Relaxed surfaces of VSSe (Imma)

Miller indices refer to the conventional cell with roughly a = 7.1 Å, b = 6.6 Å, c = 9.2 Å. A slab's termination, or an adsorbate's site, needn't be the most stable one. Unless it was free, the lattice is the bulk crystal's, which may come from another functional.

A (101) slab (16 S, 16 Se and 16 V atoms, net moment 1.8 μB), relaxed in PBEsol with the first 16 atoms held:
48
Lattice="6.6248 0 0 0 11.5037 0 0 0 25.5009" pbc="T T F"
V 0 1.777 11.306
V 3.312 1.777 11.306
V 1.656 4.653 11.306
V 0 7.529 11.306
V 3.312 7.529 11.306
V 4.969 10.405 11.306
S 1.656 0.8 12.644
S 4.969 0.806 12.649
S 1.656 6.558 12.649
S 4.969 6.552 12.644
Se 3.429 3.765 12.75
Se 6.508 3.765 12.75
Se 0.117 9.517 12.75
Se 3.195 9.517 12.75
V 1.656 2.666 14.041
V 4.969 8.418 14.041
Se 5.014 1.135 6.761
Se 1.611 6.887 6.761
V 4.985 0.95 8.902
V 1.64 6.702 8.902
Se 3.431 5.547 9.762
Se 6.492 5.537 9.787
Se 0.133 11.289 9.787
Se 3.194 11.298 9.762
S 1.656 2.758 9.953
S 4.97 2.839 9.978
S 4.969 8.51 9.953
S 1.655 8.591 9.978
Se 3.288 1.343 15.375
Se 6.328 1.784 15.357
Se 3.337 7.094 15.375
Se 0.297 7.536 15.357
S 1.586 4.405 15.612
S 5.039 10.157 15.612
S 4.781 4.593 15.672
S 1.843 10.345 15.672
V 1.256 0.841 16.72
V 3.114 3.165 16.741
V 5.369 6.593 16.72
V 3.511 8.917 16.741
V 6.214 3.751 17.138
V 0.411 9.503 17.138
S 1.491 2.562 18.21
S 5.134 8.314 18.21
S 4.703 2.702 18.332
S 1.922 8.454 18.332
Se 0.111 5.624 18.413
Se 6.514 11.376 18.413

A (100) slab (16 S, 16 Se and 16 V atoms, net moment 2.8 μB), relaxed in PBEsol with the first 18 atoms held:
48
Lattice="6.6248 0 0 0 9.3065 0 0 0 28.0839" pbc="T T F"
V 0 0 12.351
V 3.312 0 12.351
Se 0.117 2.458 12.351
Se 3.195 2.458 12.351
Se 3.429 6.849 12.351
Se 6.508 6.849 12.351
S 1.656 0.004 14.009
V 4.969 2.327 14.042
V 1.656 6.98 14.042
S 4.969 9.303 14.009
S 1.656 4.649 14.075
S 4.969 4.657 14.075
Se 0.117 2.196 15.732
Se 3.195 2.196 15.732
V 0 4.653 15.732
V 3.312 4.653 15.732
Se 3.429 7.111 15.732
Se 6.508 7.111 15.732
S 1.656 4.178 7.148
S 4.969 4.36 7.146
V 1.656 5.935 8.401
Se 3.39 1.759 8.787
Se 6.547 1.759 8.787
V 3.546 4.008 8.783
V 6.391 4.008 8.783
Se 3.445 7.169 8.889
Se 6.493 7.169 8.889
S 1.656 4.734 10.263
S 4.969 4.46 10.476
S 1.656 0.102 10.68
S 4.969 9.158 10.735
V 4.969 2.094 10.777
V 1.656 7.212 10.835
V 4.969 2.559 17.249
S 1.656 4.504 17.349
V 1.656 6.748 17.307
S 4.969 4.755 17.404
S 1.656 9.113 17.607
S 4.969 0.081 17.821
Se 0.132 2.516 19.195
Se 3.18 2.516 19.195
Se 0.078 6.413 19.297
Se 3.235 6.413 19.297
V 0.234 8.661 19.301
V 3.079 8.661 19.301
V 4.969 1.282 19.683
S 4.969 8.831 20.936
S 1.656 9.013 20.938
